Relaxed structures from a DFT study of Ti on Ga's site in GaN (P63mc)

They can include metastable forms and reference structures, such as a clean host or a free molecule. Learned potentials proposed many of the starting structures, and made any amorphous part.

A periodic cell (Ga77N78Ti, net moment 1 μB), relaxed in HSE06:
156
Lattice="11.1438 -2.7574 5.1846 -1.592 -8.2721 10.3692 6.3679 -5.5148 -10.3692" pbc="T T T"
N 7.964 -6.441 -8.412
Ga 6.367 -7.352 -7.779
N 6.366 -7.351 -5.825
N 9.547 -7.355 -5.821
N 12.715 -7.353 -5.825
N 4.773 -4.597 -5.82
Ga 6.372 -9.189 -5.19
Ga 4.774 -6.434 -5.185
Ga 7.958 -6.436 -5.183
Ga 11.133 -6.433 -5.183
N 6.375 -9.187 -3.238
N 9.553 -9.192 -3.23
N 12.735 -9.191 -3.232
N 15.918 -9.193 -3.235
N 4.775 -6.436 -3.23
N 7.961 -6.434 -3.23
N 11.142 -6.434 -3.229
N 3.184 -3.679 -3.23
N 6.368 -3.678 -3.233
Ga 4.774 -10.085 -2.607
Ga 7.961 -10.11 -2.593
Ga 11.145 -10.11 -2.593
Ga 14.327 -10.109 -2.595
Ga 6.369 -7.35 -2.594
Ga 9.552 -7.353 -2.592
Ga 12.735 -7.353 -2.591
Ga 15.925 -7.355 -2.592
Ga 4.777 -4.597 -2.594
Ga 7.96 -4.595 -2.595
N 4.757 -10.046 -0.664
N 6.441 -12.909 -0.639
N 7.959 -10.111 -0.637
N 11.145 -10.109 -0.638
N 14.327 -10.108 -0.641
N 9.553 -7.352 -0.638
N 12.735 -7.352 -0.638
N 3.173 -7.334 -0.639
N 6.373 -7.345 -0.64
N 4.781 -4.6 -0.64
N 7.962 -4.594 -0.641
N 11.146 -4.596 -0.639
N 3.199 -1.856 -0.639
Ti 4.794 -11.96 -0.059
Ga 7.996 -11.951 0.005
Ga 11.156 -11.947 0.001
Ga 14.328 -11.945 -0.006
Ga 6.367 -9.178 -0.003
Ga 9.552 -9.19 0
Ga 12.735 -9.189 -0.001
Ga 4.776 -6.435 -0.002
Ga 7.963 -6.43 -0.001
Ga 11.144 -6.434 0
Ga 14.328 -6.435 0
Ga 3.19 -3.687 0
Ga 6.37 -3.678 -0.002
Ga 9.553 -3.679 -0.005
Ga 1.612 -0.948 0.004
N 14.32 -11.941 1.946
N 9.55 -3.684 1.947
N 9.549 -14.706 1.953
N 4.787 -11.956 1.979
N 7.968 -11.949 1.958
N 11.145 -11.946 1.955
N 3.184 -9.192 1.957
N 6.369 -9.191 1.951
N 9.551 -9.191 1.954
N 12.733 -9.188 1.953
N 1.59 -6.434 1.957
N 4.776 -6.436 1.953
N 7.959 -6.436 1.953
N 11.143 -6.433 1.955
N 3.185 -3.681 1.954
N 6.367 -3.677 1.953
Ga 6.378 -12.873 2.602
Ga 9.557 -12.869 2.596
Ga 12.735 -12.866 2.593
Ga 4.781 -10.115 2.593
Ga 7.96 -10.11 2.592
Ga 11.143 -10.108 2.593
Ga 14.324 -10.105 2.592
Ga 3.184 -7.353 2.593
Ga 6.368 -7.355 2.592
Ga 9.551 -7.353 2.592
Ga 12.734 -7.351 2.593
Ga 1.592 -4.596 2.592
Ga 4.777 -4.598 2.592
Ga 7.958 -4.598 2.591
Ga 11.143 -4.595 2.592
Ga 3.186 -1.843 2.595
Ga 6.363 -1.838 2.591
N 14.262 -15.639 4.519
N 9.55 -12.867 4.55
N 12.729 -12.863 4.548
N 1.593 -10.111 4.547
N 7.959 -10.109 4.547
N 11.14 -10.107 4.547
N 3.184 -7.353 4.547
N 6.367 -7.356 4.546
N 9.551 -7.352 4.547
N 12.732 -7.347 4.547
N 1.593 -4.596 4.545
N 4.774 -4.598 4.546
N 7.952 -4.604 4.545
N 11.142 -4.59 4.547
N 6.372 -12.87 4.554
N 4.776 -10.108 4.551
Ga 12.707 -14.705 5.186
Ga 4.775 -11.949 5.179
Ga 7.96 -11.947 5.188
Ga 11.14 -11.945 5.186
Ga 14.314 -11.924 5.187
Ga 3.184 -9.191 5.185
Ga 6.367 -9.193 5.186
Ga 9.549 -9.19 5.186
Ga 12.727 -9.183 5.187
Ga 1.595 -6.433 5.183
Ga 4.776 -6.435 5.183
Ga 7.957 -6.438 5.185
Ga 11.14 -6.431 5.185
Ga 3.184 -3.678 5.185
Ga 6.364 -3.677 5.183
Ga 9.537 -3.681 5.18
N 12.735 -14.706 7.141
N 7.961 -11.947 7.142
N 11.144 -11.947 7.141
N 3.184 -9.192 7.14
N 6.369 -9.192 7.141
N 9.552 -9.191 7.141
N 1.599 -6.433 7.137
N 4.779 -6.433 7.137
N 7.961 -6.435 7.139
N 11.143 -6.434 7.14
Ga 9.553 -12.868 7.777
Ga 12.737 -12.868 7.777
Ga 1.596 -10.115 7.777
Ga 4.777 -10.112 7.774
Ga 7.962 -10.109 7.781
Ga 11.143 -10.11 7.781
Ga 0.019 -7.363 7.772
Ga 3.191 -7.354 7.777
Ga 6.369 -7.353 7.774
Ga 9.552 -7.354 7.779
N 4.78 -10.113 9.728
N 7.964 -10.108 9.737
N 11.144 -10.11 9.738
N 3.208 -7.356 9.73
N 6.374 -7.352 9.727
N 9.554 -7.354 9.736
Ga 11.145 -11.951 10.368
Ga 3.19 -9.195 10.368
Ga 6.367 -9.189 10.363
Ga 9.554 -9.191 10.381
N 11.146 -11.955 12.322
N 6.358 -9.186 12.314
N 9.553 -9.192 12.35
Ga 7.937 -10.12 12.946

A periodic cell (Ga77N78Ti, charge +1), relaxed in HSE06:
156
Lattice="11.1438 -2.7574 5.1846 -1.592 -8.2721 10.3692 6.3679 -5.5148 -10.3692" pbc="T T T"
N 7.96 -6.436 -8.417
Ga 6.368 -7.359 -7.773
N 6.369 -7.353 -5.823
N 9.552 -7.353 -5.824
N 12.737 -7.354 -5.825
N 4.78 -4.594 -5.832
Ga 6.371 -9.192 -5.189
Ga 4.777 -6.436 -5.186
Ga 7.961 -6.435 -5.185
Ga 11.14 -6.433 -5.184
N 6.369 -9.191 -3.228
N 9.552 -9.191 -3.232
N 12.736 -9.191 -3.231
N 15.92 -9.194 -3.232
N 4.776 -6.433 -3.233
N 7.96 -6.433 -3.233
N 11.144 -6.434 -3.232
N 3.185 -3.678 -3.233
N 6.368 -3.677 -3.234
Ga 4.776 -10.101 -2.624
Ga 7.965 -10.108 -2.597
Ga 11.144 -10.111 -2.594
Ga 14.322 -10.115 -2.591
Ga 9.552 -7.352 -2.594
Ga 12.729 -7.356 -2.59
Ga 15.897 -7.366 -2.589
Ga 6.369 -7.348 -2.597
Ga 4.777 -4.595 -2.594
Ga 7.96 -4.595 -2.594
N 6.353 -12.859 -0.63
N 4.776 -10.129 -0.63
N 7.962 -10.11 -0.64
N 11.145 -10.111 -0.64
N 14.329 -10.11 -0.638
N 3.186 -7.353 -0.64
N 6.368 -7.354 -0.641
N 9.552 -7.352 -0.64
N 12.737 -7.353 -0.639
N 4.778 -4.596 -0.64
N 7.959 -4.596 -0.639
N 11.144 -4.596 -0.638
N 3.186 -1.838 -0.641
Ti 4.777 -11.949 -0.021
Ga 7.989 -11.937 0.006
Ga 11.148 -11.947 -0.002
Ga 14.326 -11.948 -0.005
Ga 6.394 -9.173 0.006
Ga 9.56 -9.187 -0.001
Ga 12.736 -9.191 -0.001
Ga 4.777 -6.431 0.001
Ga 7.964 -6.431 -0.002
Ga 11.144 -6.435 -0.002
Ga 14.327 -6.434 -0.001
Ga 3.187 -3.682 -0.001
Ga 6.368 -3.677 -0.001
Ga 9.552 -3.68 -0.005
Ga 1.597 -0.951 0.006
N 4.776 -11.949 1.901
N 9.551 -14.706 1.953
N 7.961 -11.948 1.952
N 11.144 -11.948 1.952
N 14.327 -11.948 1.957
N 3.182 -9.191 1.952
N 6.37 -9.191 1.952
N 9.552 -9.192 1.952
N 12.736 -9.192 1.953
N 1.591 -6.435 1.954
N 4.776 -6.435 1.953
N 7.961 -6.435 1.952
N 11.144 -6.435 1.953
N 3.184 -3.678 1.952
N 6.368 -3.677 1.953
N 9.552 -3.679 1.957
Ga 6.391 -12.881 2.596
Ga 9.558 -12.87 2.594
Ga 12.733 -12.865 2.588
Ga 4.776 -10.085 2.596
Ga 7.966 -10.107 2.597
Ga 11.145 -10.109 2.592
Ga 14.327 -10.105 2.588
Ga 9.553 -7.353 2.591
Ga 12.737 -7.354 2.59
Ga 3.183 -7.346 2.594
Ga 6.369 -7.347 2.594
Ga 1.593 -4.596 2.592
Ga 4.776 -4.596 2.591
Ga 7.956 -4.598 2.589
Ga 11.144 -4.601 2.588
Ga 3.189 -1.844 2.594
Ga 6.365 -1.842 2.589
N 6.366 -12.866 4.537
N 9.551 -12.868 4.546
N 12.735 -12.867 4.545
N 1.593 -10.111 4.546
N 4.777 -10.114 4.537
N 7.961 -10.111 4.546
N 11.145 -10.109 4.546
N 3.186 -7.354 4.546
N 6.368 -7.354 4.545
N 9.552 -7.353 4.546
N 12.738 -7.353 4.544
N 1.594 -4.596 4.547
N 4.777 -4.596 4.545
N 7.96 -4.595 4.545
N 11.145 -4.597 4.545
N 14.343 -15.616 4.555
Ga 12.707 -14.694 5.191
Ga 4.777 -11.949 5.185
Ga 7.96 -11.947 5.185
Ga 11.136 -11.943 5.186
Ga 14.303 -11.93 5.191
Ga 3.184 -9.191 5.183
Ga 6.37 -9.191 5.185
Ga 9.552 -9.191 5.186
Ga 12.733 -9.189 5.184
Ga 1.595 -6.433 5.18
Ga 4.777 -6.434 5.184
Ga 7.959 -6.439 5.185
Ga 11.144 -6.443 5.185
Ga 3.186 -3.677 5.183
Ga 6.365 -3.679 5.186
Ga 9.548 -3.708 5.191
N 12.734 -14.706 7.137
N 7.959 -11.95 7.137
N 11.143 -11.949 7.139
N 3.186 -9.193 7.136
N 6.367 -9.193 7.137
N 9.552 -9.192 7.141
N 1.594 -6.434 7.142
N 4.777 -6.434 7.138
N 7.96 -6.435 7.139
N 11.144 -6.435 7.138
Ga 0.009 -7.358 7.745
Ga 9.55 -12.868 7.776
Ga 12.731 -12.865 7.781
Ga 1.597 -10.114 7.772
Ga 4.777 -10.112 7.775
Ga 7.959 -10.111 7.775
Ga 11.143 -10.11 7.777
Ga 3.189 -7.356 7.772
Ga 6.368 -7.354 7.775
Ga 9.552 -7.354 7.777
N 4.776 -10.111 9.73
N 7.959 -10.111 9.734
N 11.145 -10.111 9.735
N 3.183 -7.355 9.729
N 6.368 -7.354 9.731
N 9.553 -7.352 9.735
Ga 11.143 -11.951 10.365
Ga 3.187 -9.194 10.369
Ga 6.366 -9.191 10.364
Ga 9.552 -9.192 10.359
N 11.145 -11.951 12.326
N 6.367 -9.191 12.326
N 9.552 -9.192 12.33
Ga 7.952 -10.116 12.93
